Relaxed surfaces of CaMnO3 (Pnma)

Miller indices refer to the conventional cell with roughly a = 5.3 Å, b = 7.5 Å, c = 5.3 Å. A slab's termination, or an adsorbate's site, needn't be the most stable one. Unless it was free, the lattice is the bulk crystal's, which may come from another functional.

A (100) slab with H added as an adsorbate (8 Ca, 1 H, 8 Mn and 24 O atoms, net moment 1 μB), relaxed in r2SCAN+U with the first 12 atoms held:
41
Lattice="5.2484 0 0 0 7.4337 0 0 0 25.1806" pbc="T T F"
O 4.197 3.834 6.399
O 4.196 7.318 6.398
Ca 5.166 1.859 7.192
O 2.321 5.576 7.23
O 2.778 1.859 7.377
Mn 2.817 3.781 7.427
Mn 2.817 7.371 7.426
Ca 0.025 5.576 7.512
O 1.034 0.212 8.441
O 1.034 3.506 8.441
O 3.651 3.972 8.991
O 3.651 7.18 8.991
Ca 2.534 1.861 9.783
O 0.355 5.582 9.934
O 4.872 1.855 10.02
Mn 0.028 3.733 9.99
Mn 0.034 7.427 9.986
Ca 2.639 5.572 10.332
O 1.502 0.247 11.126
O 1.526 3.488 11.088
O 4.142 3.985 11.551
O 4.125 7.138 11.599
Ca 0.023 1.886 12.333
Mn 2.66 0.02 12.704
O 2.995 1.847 12.66
Mn 2.628 3.678 12.703
O 2.256 5.579 12.772
Ca 5.181 5.529 12.87
O 1.117 3.378 13.692
O 1.02 0.352 13.761
O 3.691 3.83 14.253
O 3.649 7.328 14.284
Ca 2.556 1.887 15.17
Mn 0.095 3.701 15.342
O 0.102 5.643 15.265
Mn 0.15 7.429 15.276
Ca 2.514 5.546 15.42
O 4.8 1.805 15.973
O 1.509 0.101 16.335
O 1.55 3.619 16.343
H 0.053 1.819 16.804

A (100) slab with H added as an adsorbate (8 Ca, 1 H, 8 Mn and 24 O atoms, net moment 1 μB), relaxed in r2SCAN+U with the first 12 atoms held:
41
Lattice="5.2484 0 0 0 7.4337 0 0 0 25.1806" pbc="T T F"
O 4.197 3.834 6.399
O 4.196 7.318 6.398
Ca 5.166 1.859 7.192
O 2.321 5.576 7.23
O 2.778 1.859 7.377
Mn 2.817 3.781 7.427
Mn 2.817 7.371 7.426
Ca 0.025 5.576 7.512
O 1.034 0.212 8.441
O 1.034 3.506 8.441
O 3.651 3.972 8.991
O 3.651 7.18 8.991
Ca 2.53 1.858 9.766
O 0.355 5.581 9.93
O 4.861 1.858 10.028
Mn 0.023 3.731 9.999
Mn 0.029 7.43 9.99
Ca 2.633 5.57 10.312
O 1.5 0.27 11.114
O 1.532 3.46 11.093
O 4.148 3.986 11.566
O 4.123 7.143 11.582
Ca 0.019 1.888 12.366
Mn 2.643 0.003 12.674
O 2.995 1.847 12.709
Mn 2.603 3.689 12.681
O 2.215 5.573 12.687
Ca 5.141 5.558 12.929
O 1.002 0.281 13.729
O 1.127 3.416 13.722
O 3.628 7.221 14.236
O 3.642 3.922 14.282
Ca 2.559 1.839 15.085
Mn 0.12 0.082 15.285
Mn 5.21 3.67 15.334
O 0.109 5.602 15.357
Ca 2.445 5.606 15.387
O 4.811 1.833 15.59
O 1.524 0.147 16.306
O 1.57 3.584 16.466
H 1.348 3.221 17.33

A (100) slab with H added as an adsorbate (8 Ca, 1 H, 8 Mn and 24 O atoms, net moment 1 μB), relaxed in r2SCAN+U with the first 12 atoms held:
41
Lattice="5.2484 0 0 0 7.4337 0 0 0 25.1806" pbc="T T F"
O 4.197 3.834 6.399
O 4.196 7.318 6.398
Ca 5.166 1.859 7.192
O 2.321 5.576 7.23
O 2.778 1.859 7.377
Mn 2.817 3.781 7.427
Mn 2.817 7.371 7.426
Ca 0.025 5.576 7.512
O 1.034 0.212 8.441
O 1.034 3.506 8.441
O 3.651 3.972 8.991
O 3.651 7.18 8.991
Ca 2.526 1.85 9.755
O 0.366 5.566 9.943
O 4.854 1.869 10.029
Mn 0.044 3.724 9.989
Mn 0.038 7.429 9.99
Ca 2.645 5.59 10.329
O 1.468 0.272 11.065
O 1.535 3.455 11.142
O 4.162 4.005 11.604
O 4.198 7.154 11.617
Ca 0.076 1.844 12.35
Mn 2.701 0.011 12.693
Mn 2.714 3.702 12.712
O 3.047 1.877 12.772
O 2.302 5.56 12.78
Ca 5.231 5.544 12.922
O 1.087 3.4 13.772
O 1.127 0.331 13.882
O 3.738 3.915 14.295
O 3.789 7.276 14.558
Ca 2.7 1.885 15.159
Mn 0.126 0.068 15.308
Mn 0.242 3.639 15.323
O 0.269 5.583 15.363
Ca 2.581 5.545 15.46
O 4.972 1.867 15.683
O 1.635 3.598 16.357
O 1.686 0.14 16.52
H 1.418 0.547 17.349

A (100) slab with H added as an adsorbate (8 Ca, 1 H, 8 Mn and 24 O atoms, net moment 1 μB), relaxed in r2SCAN+U with the first 12 atoms held:
41
Lattice="5.2484 0 0 0 7.4337 0 0 0 25.1806" pbc="T T F"
O 4.197 3.834 6.399
O 4.196 7.318 6.398
Ca 5.166 1.859 7.192
O 2.321 5.576 7.23
O 2.778 1.859 7.377
Mn 2.817 3.781 7.427
Mn 2.817 7.371 7.426
Ca 0.025 5.576 7.512
O 1.034 0.212 8.441
O 1.034 3.506 8.441
O 3.651 3.972 8.991
O 3.651 7.18 8.991
Ca 2.531 1.871 9.766
O 0.355 5.588 9.931
O 4.862 1.853 10.028
Mn 0.026 3.733 9.999
Mn 0.031 7.43 9.988
Ca 2.635 5.562 10.317
O 1.51 0.278 11.128
O 1.522 3.468 11.08
O 4.142 3.983 11.546
O 4.128 7.141 11.616
Ca 0.018 1.908 12.364
Mn 2.637 0.01 12.668
O 2.987 1.845 12.718
Mn 2.608 3.698 12.697
O 2.212 5.591 12.694
Ca 5.141 5.495 12.945
O 1.1 3.439 13.687
O 1.014 0.32 13.785
O 3.656 3.917 14.24
O 3.621 7.222 14.29
Ca 2.534 1.934 15.111
Mn 5.239 0.072 15.219
Mn 0.037 3.65 15.421
Ca 2.435 5.494 15.444
O 0.085 5.655 15.385
O 4.772 1.767 15.671
O 1.535 0.169 16.398
O 1.541 3.587 16.371
H 1.232 0.614 17.198

A (100) slab with H added as an adsorbate (8 Ca, 1 H, 8 Mn and 24 O atoms, net moment 1 μB), relaxed in r2SCAN+U with the first 12 atoms held:
41
Lattice="5.2484 0 0 0 7.4337 0 0 0 25.1806" pbc="T T F"
O 4.197 3.834 6.399
O 4.196 7.318 6.398
Ca 5.166 1.859 7.192
O 2.321 5.576 7.23
O 2.778 1.859 7.377
Mn 2.817 3.781 7.427
Mn 2.817 7.371 7.426
Ca 0.025 5.576 7.512
O 1.034 0.212 8.441
O 1.034 3.506 8.441
O 3.651 3.972 8.991
O 3.651 7.18 8.991
Ca 2.528 1.859 9.768
O 0.343 5.572 9.934
O 4.877 1.861 10.024
Mn 0.028 3.723 9.99
Mn 0.021 7.421 9.999
Ca 2.631 5.585 10.31
O 1.533 0.252 11.092
O 1.501 3.456 11.112
O 4.122 4.002 11.58
O 4.151 7.174 11.565
Ca 0.016 1.833 12.373
Mn 2.602 0.029 12.677
O 2.977 1.872 12.703
Mn 2.641 3.714 12.673
O 2.234 5.581 12.691
Ca 5.142 5.591 12.921
O 1.128 0.294 13.72
O 1.001 3.445 13.725
O 3.628 3.922 14.237
O 3.644 7.239 14.275
Ca 2.557 1.883 15.088
Mn 5.209 0.047 15.332
Mn 0.12 3.643 15.283
Ca 2.446 5.55 15.368
O 0.098 5.556 15.352
O 4.832 1.886 15.571
O 1.525 3.587 16.302
O 1.576 0.13 16.461
H 1.374 0.465 17.338

A (100) slab (8 Ca, 8 Mn and 24 O atoms), relaxed in r2SCAN+U with the first 12 atoms held:
40
Lattice="5.2484 0 0 0 7.4337 0 0 0 25.1806" pbc="T T F"
O 4.197 3.834 6.399
O 4.196 7.318 6.398
Ca 5.166 1.859 7.192
O 2.321 5.576 7.23
O 2.778 1.859 7.377
Mn 2.817 3.781 7.427
Mn 2.817 7.371 7.426
Ca 0.025 5.576 7.512
O 1.034 0.212 8.441
O 1.034 3.506 8.441
O 3.651 3.972 8.991
O 3.651 7.18 8.991
Ca 2.529 1.859 9.772
O 0.34 5.576 9.941
O 4.874 1.859 10.021
Mn 0.032 3.723 9.993
Mn 0.032 7.429 9.992
Ca 2.628 5.576 10.308
O 1.511 0.262 11.104
O 1.511 3.457 11.104
O 4.135 3.979 11.576
O 4.135 7.173 11.577
Ca 0.003 1.859 12.375
Mn 2.657 0.007 12.689
O 2.963 1.859 12.738
Mn 2.657 3.712 12.689
O 2.252 5.576 12.663
Ca 5.153 5.575 12.91
O 1.027 0.254 13.689
O 1.027 3.464 13.69
O 3.66 3.927 14.238
O 3.659 7.226 14.24
Ca 2.651 1.86 15.17
Mn 0.194 0.065 15.255
Mn 0.194 3.655 15.256
O 0.151 5.576 15.305
O 4.948 1.86 15.453
Ca 2.543 5.576 15.483
O 1.575 0.116 16.281
O 1.575 3.602 16.282
